Relaxed crystal structures

Sr11Lu24HgO48 (Imm2), relaxed in r2SCAN:
{"group": "Imm2", "cell": {"a": 9.873, "b": 21.946, "c": 10.89}, "sites": [["Sr", "2a", 0, 0, 0], ["Sr", "4c", 0.1703, 0, 0.4985], ["Sr", "4c", 0.3333, 0, 0.0001], ["Sr", "4d", 0, 0.2514, 0.2264], ["Sr", "8e", 0.1665, 0.2504, 0.7269], ["Lu", "4d", 0, 0.0888, 0.7453], ["Lu", "4d", 0, 0.1613, 0.4794], ["Lu", "4d", 0, 0.3398, 0.4829], ["Lu", "4d", 0, 0.4135, 0.7524], ["Lu", "8e", 0.1655, 0.41, 0.246], ["Lu", "8e", 0.1662, 0.0891, 0.2462], ["Lu", "8e", 0.1665, 0.3382, 0.9811], ["Lu", "8e", 0.1668, 0.1605, 0.9799], ["Hg", "2b", 0, 0.5, 0.0067], ["O", "2a", 0, 0, 0.6633], ["O", "2b", 0, 0.5, 0.6628], ["O", "4c", 0.1667, 0, 0.1649], ["O", "4c", 0.3398, 0, 0.6601], ["O", "4d", 0, 0.0714, 0.3771], ["O", "4d", 0, 0.1239, 0.1125], ["O", "4d", 0, 0.1786, 0.8495], ["O", "4d", 0, 0.2503, 0.5622], ["O", "4d", 0, 0.3216, 0.85], ["O", "4d", 0, 0.3691, 0.1186], ["O", "4d", 0, 0.429, 0.3767], ["O", "8e", 0.1671, 0.1253, 0.6135], ["O", "8e", 0.1669, 0.179, 0.3492], ["O", "8e", 0.1666, 0.3215, 0.3502], ["O", "8e", 0.1667, 0.3757, 0.6141], ["O", "8e", 0.1677, 0.0707, 0.8753], ["O", "8e", 0.1676, 0.2492, 0.0618], ["O", "8e", 0.1685, 0.4288, 0.879]]}

Sr12Lu23SbO48 (Cm), relaxed in r2SCAN:
{"group": "Cm", "cell": {"a": 24.479, "b": 9.917, "c": 10.928, "beta": 116.36}, "sites": [["Sr", "2a", 0, 0, 0], ["Sr", "2a", 0.2478, 0, 0.4703], ["Sr", "2a", 0.497, 0, 0.4937], ["Sr", "2a", 0.7489, 0, 0.9758], ["Sr", "4b", 0.2468, 0.1662, 0.9685], ["Sr", "4b", 0.2478, 0.3325, 0.47], ["Sr", "4b", 0.4961, 0.3318, 0.4942], ["Sr", "4b", 0.4969, 0.1664, 0.992], ["Lu", "2a", 0.0889, 0, 0.8345], ["Lu", "2a", 0.1587, 0, 0.635], ["Lu", "2a", 0.3375, 0, 0.8124], ["Lu", "2a", 0.4093, 0, 0.1496], ["Lu", "2a", 0.5865, 0, 0.3297], ["Lu", "2a", 0.6595, 0, 0.1372], ["Lu", "2a", 0.84, 0, 0.3231], ["Lu", "4b", 0.0863, 0.1669, 0.331], ["Lu", "4b", 0.0869, 0.3338, 0.8309], ["Lu", "4b", 0.1584, 0.1673, 0.1365], ["Lu", "4b", 0.1584, 0.3339, 0.6353], ["Lu", "4b", 0.335, 0.1649, 0.3053], ["Lu", "4b", 0.3349, 0.3339, 0.8136], ["Lu", "4b", 0.4071, 0.1654, 0.6434], ["Lu", "4b", 0.4086, 0.3334, 0.1516], ["Sb", "2a", 0.9113, 0, 0.6596], ["O", "2a", 0.0684, 0, 0.4435], ["O", "2a", 0.1215, 0, 0.232], ["O", "2a", 0.1765, 0, 0.024], ["O", "2a", 0.2479, 0, 0.8047], ["O", "2a", 0.3182, 0, 0.1544], ["O", "2a", 0.3726, 0, 0.4804], ["O", "2a", 0.4262, 0, 0.797], ["O", "2a", 0.4986, 0, 0.1559], ["O", "2a", 0.5693, 0, 0.944], ["O", "2a", 0.6222, 0, 0.7325], ["O", "2a", 0.6758, 0, 0.5227], ["O", "2a", 0.7493, 0, 0.3089], ["O", "2a", 0.814, 0, 0.6707], ["O", "2a", 0.8729, 0, 0.9829], ["O", "2a", 0.9275, 0, 0.3024], ["O", "2a", 0.9978, 0, 0.6675], ["O", "4b", 0.0683, 0.3333, 0.4429], ["O", "4b", 0.0689, 0.1669, 0.9432], ["O", "4b", 0.123, 0.166, 0.7343], ["O", "4b", 0.1235, 0.3336, 0.235], ["O", "4b", 0.1763, 0.1669, 0.523], ["O", "4b", 0.1765, 0.3333, 0.0242], ["O", "4b", 0.2468, 0.1647, 0.3053], ["O", "4b", 0.2469, 0.333, 0.8078], ["O", "4b", 0.3195, 0.1686, 0.6655], ["O", "4b", 0.3191, 0.3361, 0.1641], ["O", "4b", 0.3731, 0.309, 0.4689], ["O", "4b", 0.3741, 0.1678, 0.9805], ["O", "4b", 0.4267, 0.165, 0.2961], ["O", "4b", 0.4271, 0.3426, 0.7967], ["O", "4b", 0.498, 0.1668, 0.6602], ["O", "4b", 0.498, 0.3324, 0.1584]]}

Sr12Lu23InO48 (Cm), relaxed in r2SCAN:
{"group": "Cm", "cell": {"a": 24.469, "b": 9.883, "c": 10.9, "beta": 116.39}, "sites": [["Sr", "2a", 0, 0, 0], ["Sr", "2a", 0.2482, 0, 0.0194], ["Sr", "2a", 0.499, 0, 0.497], ["Sr", "2a", 0.749, 0, 0.5213], ["Sr", "4b", 0.2486, 0.1669, 0.5211], ["Sr", "4b", 0.2489, 0.3332, 0.021], ["Sr", "4b", 0.4987, 0.1667, 0.9968], ["Sr", "4b", 0.4995, 0.3335, 0.4967], ["Lu", "2a", 0.1591, 0, 0.6749], ["Lu", "2a", 0.3377, 0, 0.8562], ["Lu", "2a", 0.4099, 0, 0.6618], ["Lu", "2a", 0.5878, 0, 0.8398], ["Lu", "2a", 0.6599, 0, 0.1789], ["Lu", "2a", 0.838, 0, 0.3564], ["Lu", "2a", 0.9104, 0, 0.1615], ["Lu", "4b", 0.0879, 0.1665, 0.8393], ["Lu", "4b", 0.0877, 0.3319, 0.3395], ["Lu", "4b", 0.1598, 0.1674, 0.1777], ["Lu", "4b", 0.16, 0.3336, 0.6784], ["Lu", "4b", 0.338, 0.1667, 0.3567], ["Lu", "4b", 0.338, 0.3334, 0.8563], ["Lu", "4b", 0.4099, 0.1665, 0.1617], ["Lu", "4b", 0.4102, 0.3335, 0.6619], ["In", "2a", 0.088, 0, 0.3371], ["O", "2a", 0.0012, 0, 0.3318], ["O", "2a", 0.0699, 0, 0.6908], ["O", "2a", 0.1243, 0, 0.0093], ["O", "2a", 0.176, 0, 0.329], ["O", "2a", 0.2488, 0, 0.6852], ["O", "2a", 0.3197, 0, 0.4688], ["O", "2a", 0.374, 0, 0.2594], ["O", "2a", 0.4276, 0, 0.0488], ["O", "2a", 0.4989, 0, 0.8326], ["O", "2a", 0.5701, 0, 0.1916], ["O", "2a", 0.6238, 0, 0.5091], ["O", "2a", 0.6779, 0, 0.8272], ["O", "2a", 0.749, 0, 0.1853], ["O", "2a", 0.8205, 0, 0.9701], ["O", "2a", 0.8736, 0, 0.7583], ["O", "2a", 0.9281, 0, 0.5486], ["O", "4b", 0.0696, 0.1678, 0.1886], ["O", "4b", 0.07, 0.3335, 0.6915], ["O", "4b", 0.124, 0.1682, 0.5097], ["O", "4b", 0.1241, 0.3329, 0.0095], ["O", "4b", 0.1776, 0.1664, 0.8261], ["O", "4b", 0.1778, 0.333, 0.3267], ["O", "4b", 0.2489, 0.1661, 0.1858], ["O", "4b", 0.249, 0.3335, 0.6856], ["O", "4b", 0.3199, 0.1668, 0.9691], ["O", "4b", 0.3201, 0.3334, 0.4691], ["O", "4b", 0.374, 0.1667, 0.7592], ["O", "4b", 0.3746, 0.3339, 0.2598], ["O", "4b", 0.4278, 0.1666, 0.549], ["O", "4b", 0.4278, 0.3332, 0.049], ["O", "4b", 0.4987, 0.1666, 0.3326], ["O", "4b", 0.499, 0.3336, 0.8331]]}

Sr12Lu23BiO48 (Cm), relaxed in r2SCAN:
{"group": "Cm", "cell": {"a": 24.541, "b": 9.912, "c": 10.934, "beta": 116.44}, "sites": [["Sr", "2a", 0, 0, 0], ["Sr", "2a", 0.2491, 0, 0.0235], ["Sr", "2a", 0.4977, 0, 0.4943], ["Sr", "2a", 0.7496, 0, 0.5227], ["Sr", "4b", 0.2494, 0.3327, 0.0243], ["Sr", "4b", 0.2498, 0.1664, 0.525], ["Sr", "4b", 0.4992, 0.1684, 0.0024], ["Sr", "4b", 0.4992, 0.3339, 0.4992], ["Lu", "2a", 0.0885, 0, 0.3432], ["Lu", "2a", 0.1602, 0, 0.681], ["Lu", "2a", 0.3382, 0, 0.8594], ["Lu", "2a", 0.4076, 0, 0.6612], ["Lu", "2a", 0.6601, 0, 0.1803], ["Lu", "2a", 0.8383, 0, 0.3588], ["Lu", "2a", 0.9105, 0, 0.1641], ["Lu", "4b", 0.0892, 0.1652, 0.8452], ["Lu", "4b", 0.0887, 0.3332, 0.3426], ["Lu", "4b", 0.1614, 0.3328, 0.6799], ["Lu", "4b", 0.1616, 0.1656, 0.1848], ["Lu", "4b", 0.3384, 0.167, 0.3589], ["Lu", "4b", 0.3383, 0.3336, 0.8588], ["Lu", "4b", 0.4101, 0.1669, 0.164], ["Lu", "4b", 0.4105, 0.3332, 0.6646], ["Bi", "2a", 0.5853, 0, 0.8381], ["O", "2a", 0.0709, 0, 0.6956], ["O", "2a", 0.1247, 0, 0.0124], ["O", "2a", 0.1788, 0, 0.3339], ["O", "2a", 0.2493, 0, 0.689], ["O", "2a", 0.3197, 0, 0.4697], ["O", "2a", 0.3754, 0, 0.2633], ["O", "2a", 0.4278, 0, 0.0521], ["O", "2a", 0.4939, 0, 0.8364], ["O", "2a", 0.5706, 0, 0.1932], ["O", "2a", 0.6244, 0, 0.5111], ["O", "2a", 0.6816, 0, 0.8255], ["O", "2a", 0.7491, 0, 0.1873], ["O", "2a", 0.8209, 0, 0.9719], ["O", "2a", 0.8748, 0, 0.7621], ["O", "2a", 0.9281, 0, 0.5519], ["O", "2a", 0.9992, 0, 0.3355], ["O", "4b", 0.0695, 0.3285, 0.6871], ["O", "4b", 0.0709, 0.166, 0.1959], ["O", "4b", 0.1247, 0.1666, 0.5119], ["O", "4b", 0.1263, 0.3199, 0.0204], ["O", "4b", 0.1782, 0.1675, 0.8289], ["O", "4b", 0.1785, 0.3347, 0.3305], ["O", "4b", 0.2501, 0.1654, 0.1887], ["O", "4b", 0.2499, 0.3333, 0.6869], ["O", "4b", 0.3205, 0.1669, 0.9717], ["O", "4b", 0.3209, 0.3334, 0.4712], ["O", "4b", 0.3728, 0.1674, 0.7595], ["O", "4b", 0.3744, 0.3334, 0.2615], ["O", "4b", 0.428, 0.1659, 0.5521], ["O", "4b", 0.4282, 0.3333, 0.0515], ["O", "4b", 0.4993, 0.1672, 0.334], ["O", "4b", 0.4996, 0.3321, 0.8357]]}

Sr11Lu24MgO48 (Imm2), relaxed in r2SCAN:
{"group": "Imm2", "cell": {"a": 9.863, "b": 21.885, "c": 10.879}, "sites": [["Sr", "2a", 0, 0, 0], ["Sr", "4c", 0.1702, 0, 0.4969], ["Sr", "4c", 0.3333, 0, 0.0007], ["Sr", "4d", 0, 0.2513, 0.2256], ["Sr", "8e", 0.1665, 0.2503, 0.7259], ["Lu", "4d", 0, 0.0888, 0.7444], ["Lu", "4d", 0, 0.1614, 0.4787], ["Lu", "4d", 0, 0.3404, 0.4814], ["Lu", "4d", 0, 0.4138, 0.7527], ["Lu", "8e", 0.1654, 0.4114, 0.2439], ["Lu", "8e", 0.1662, 0.3388, 0.9799], ["Lu", "8e", 0.1672, 0.089, 0.2464], ["Lu", "8e", 0.167, 0.1603, 0.9789], ["Mg", "2b", 0, 0.5, 0.0246], ["O", "2a", 0, 0, 0.6622], ["O", "2b", 0, 0.5, 0.6619], ["O", "4c", 0.1669, 0, 0.1649], ["O", "4c", 0.3506, 0, 0.6482], ["O", "4d", 0, 0.0715, 0.3763], ["O", "4d", 0, 0.1236, 0.1117], ["O", "4d", 0, 0.1784, 0.8486], ["O", "4d", 0, 0.2506, 0.5608], ["O", "4d", 0, 0.3214, 0.8488], ["O", "4d", 0, 0.3717, 0.1155], ["O", "4d", 0, 0.4299, 0.375], ["O", "8e", 0.1654, 0.4299, 0.8807], ["O", "8e", 0.1662, 0.3223, 0.3481], ["O", "8e", 0.167, 0.125, 0.6125], ["O", "8e", 0.1673, 0.179, 0.3485], ["O", "8e", 0.1672, 0.2493, 0.0608], ["O", "8e", 0.1672, 0.376, 0.613], ["O", "8e", 0.1681, 0.07, 0.8738]]}

Sr12LaLu23O48 (Cm), relaxed in r2SCAN:
{"group": "Cm", "cell": {"a": 24.542, "b": 9.919, "c": 10.946, "beta": 116.38}, "sites": [["Sr", "2a", 0, 0, 0], ["Sr", "2a", 0.248, 0, 0.0288], ["Sr", "2a", 0.4971, 0, 0.503], ["Sr", "2a", 0.7465, 0, 0.5274], ["Sr", "4b", 0.2476, 0.1666, 0.5293], ["Sr", "4b", 0.2481, 0.3331, 0.0292], ["Sr", "4b", 0.498, 0.166, 0.0033], ["Sr", "4b", 0.4993, 0.3307, 0.513], ["La", "2a", 0.9147, 0, 0.1766], ["Lu", "2a", 0.0902, 0, 0.3523], ["Lu", "2a", 0.1591, 0, 0.6874], ["Lu", "2a", 0.3363, 0, 0.8622], ["Lu", "2a", 0.4081, 0, 0.6678], ["Lu", "2a", 0.5866, 0, 0.8467], ["Lu", "2a", 0.6581, 0, 0.1855], ["Lu", "2a", 0.8353, 0, 0.3646], ["Lu", "4b", 0.0861, 0.3328, 0.3473], ["Lu", "4b", 0.0877, 0.1672, 0.8491], ["Lu", "4b", 0.1587, 0.167, 0.1866], ["Lu", "4b", 0.1591, 0.3336, 0.6864], ["Lu", "4b", 0.3357, 0.1663, 0.3636], ["Lu", "4b", 0.3361, 0.3323, 0.8609], ["Lu", "4b", 0.4077, 0.1632, 0.1673], ["Lu", "4b", 0.4081, 0.3331, 0.668], ["O", "2a", 0.0064, 0, 0.3646], ["O", "2a", 0.07, 0, 0.7029], ["O", "2a", 0.1212, 0, 0.0169], ["O", "2a", 0.1777, 0, 0.3344], ["O", "2a", 0.2476, 0, 0.693], ["O", "2a", 0.3183, 0, 0.4771], ["O", "2a", 0.3719, 0, 0.2646], ["O", "2a", 0.4261, 0, 0.0557], ["O", "2a", 0.4974, 0, 0.8384], ["O", "2a", 0.5685, 0, 0.2], ["O", "2a", 0.6219, 0, 0.5163], ["O", "2a", 0.6765, 0, 0.8346], ["O", "2a", 0.7471, 0, 0.1922], ["O", "2a", 0.8176, 0, 0.9687], ["O", "2a", 0.8728, 0, 0.765], ["O", "2a", 0.9259, 0, 0.5547], ["O", "4b", 0.0688, 0.1648, 0.2007], ["O", "4b", 0.0693, 0.3335, 0.6999], ["O", "4b", 0.1221, 0.3333, 0.0169], ["O", "4b", 0.1251, 0.1684, 0.5188], ["O", "4b", 0.1758, 0.3334, 0.333], ["O", "4b", 0.1768, 0.167, 0.8348], ["O", "4b", 0.2469, 0.166, 0.1917], ["O", "4b", 0.2473, 0.3336, 0.691], ["O", "4b", 0.3183, 0.1662, 0.9749], ["O", "4b", 0.3181, 0.334, 0.4762], ["O", "4b", 0.3699, 0.3253, 0.267], ["O", "4b", 0.3714, 0.1659, 0.7625], ["O", "4b", 0.4259, 0.1663, 0.5558], ["O", "4b", 0.4269, 0.3217, 0.0473], ["O", "4b", 0.4967, 0.1692, 0.3397], ["O", "4b", 0.4977, 0.3327, 0.8372]]}

Sr11CaLu24O48 (Imm2), relaxed in r2SCAN:
{"group": "Imm2", "cell": {"a": 9.871, "b": 21.903, "c": 10.894}, "sites": [["Sr", "2a", 0, 0, 0], ["Sr", "4c", 0.168, 0, 0.499], ["Sr", "4c", 0.3333, 0, 0.0001], ["Sr", "4d", 0, 0.2505, 0.2256], ["Sr", "8e", 0.1666, 0.2501, 0.7259], ["Ca", "2b", 0, 0.5, 0.0023], ["Lu", "4d", 0, 0.0889, 0.7456], ["Lu", "4d", 0, 0.1611, 0.4793], ["Lu", "4d", 0, 0.3395, 0.4798], ["Lu", "4d", 0, 0.412, 0.7482], ["Lu", "8e", 0.1663, 0.339, 0.9798], ["Lu", "8e", 0.1659, 0.4115, 0.2448], ["Lu", "8e", 0.1671, 0.0889, 0.2466], ["Lu", "8e", 0.1669, 0.1607, 0.9792], ["O", "2a", 0, 0, 0.6637], ["O", "2b", 0, 0.5, 0.663], ["O", "4c", 0.1669, 0, 0.1646], ["O", "4c", 0.341, 0, 0.6568], ["O", "4d", 0, 0.0712, 0.3766], ["O", "4d", 0, 0.1242, 0.1127], ["O", "4d", 0, 0.1787, 0.8489], ["O", "4d", 0, 0.2502, 0.5611], ["O", "4d", 0, 0.3212, 0.8487], ["O", "4d", 0, 0.3736, 0.1139], ["O", "4d", 0, 0.4294, 0.376], ["O", "8e", 0.1647, 0.4299, 0.8791], ["O", "8e", 0.1665, 0.3216, 0.3485], ["O", "8e", 0.1674, 0.0706, 0.8755], ["O", "8e", 0.1667, 0.1249, 0.6126], ["O", "8e", 0.1672, 0.1787, 0.3488], ["O", "8e", 0.1669, 0.2497, 0.0611], ["O", "8e", 0.1669, 0.3754, 0.6131]]}

BaSr11Lu24O48 (Imm2), relaxed in r2SCAN:
{"group": "Imm2", "cell": {"a": 9.902, "b": 21.995, "c": 10.921}, "sites": [["Ba", "2a", 0, 0, 0], ["Sr", "2b", 0, 0.5, 0.0002], ["Sr", "4c", 0.1666, 0, 0.5004], ["Sr", "4c", 0.3345, 0, 0.9994], ["Sr", "4d", 0, 0.2501, 0.7742], ["Sr", "8e", 0.1667, 0.25, 0.2741], ["Lu", "4d", 0, 0.0898, 0.2554], ["Lu", "4d", 0, 0.1616, 0.5204], ["Lu", "4d", 0, 0.3389, 0.5205], ["Lu", "4d", 0, 0.411, 0.2533], ["Lu", "8e", 0.1663, 0.3386, 0.0202], ["Lu", "8e", 0.1659, 0.4108, 0.7544], ["Lu", "8e", 0.1675, 0.0898, 0.752], ["Lu", "8e", 0.1673, 0.1614, 0.0208], ["O", "2a", 0, 0, 0.3344], ["O", "2b", 0, 0.5, 0.3356], ["O", "4c", 0.1738, 0, 0.8273], ["O", "4c", 0.3336, 0, 0.336], ["O", "4d", 0, 0.0718, 0.6224], ["O", "4d", 0, 0.125, 0.8866], ["O", "4d", 0, 0.1789, 0.1507], ["O", "4d", 0, 0.2502, 0.438], ["O", "4d", 0, 0.321, 0.1511], ["O", "4d", 0, 0.3743, 0.8872], ["O", "4d", 0, 0.4289, 0.623], ["O", "8e", 0.1663, 0.1254, 0.3874], ["O", "8e", 0.1658, 0.3208, 0.6509], ["O", "8e", 0.1659, 0.4283, 0.122], ["O", "8e", 0.167, 0.1792, 0.6503], ["O", "8e", 0.1668, 0.2499, 0.9382], ["O", "8e", 0.1668, 0.3749, 0.3868], ["O", "8e", 0.1696, 0.0729, 0.1259]]}
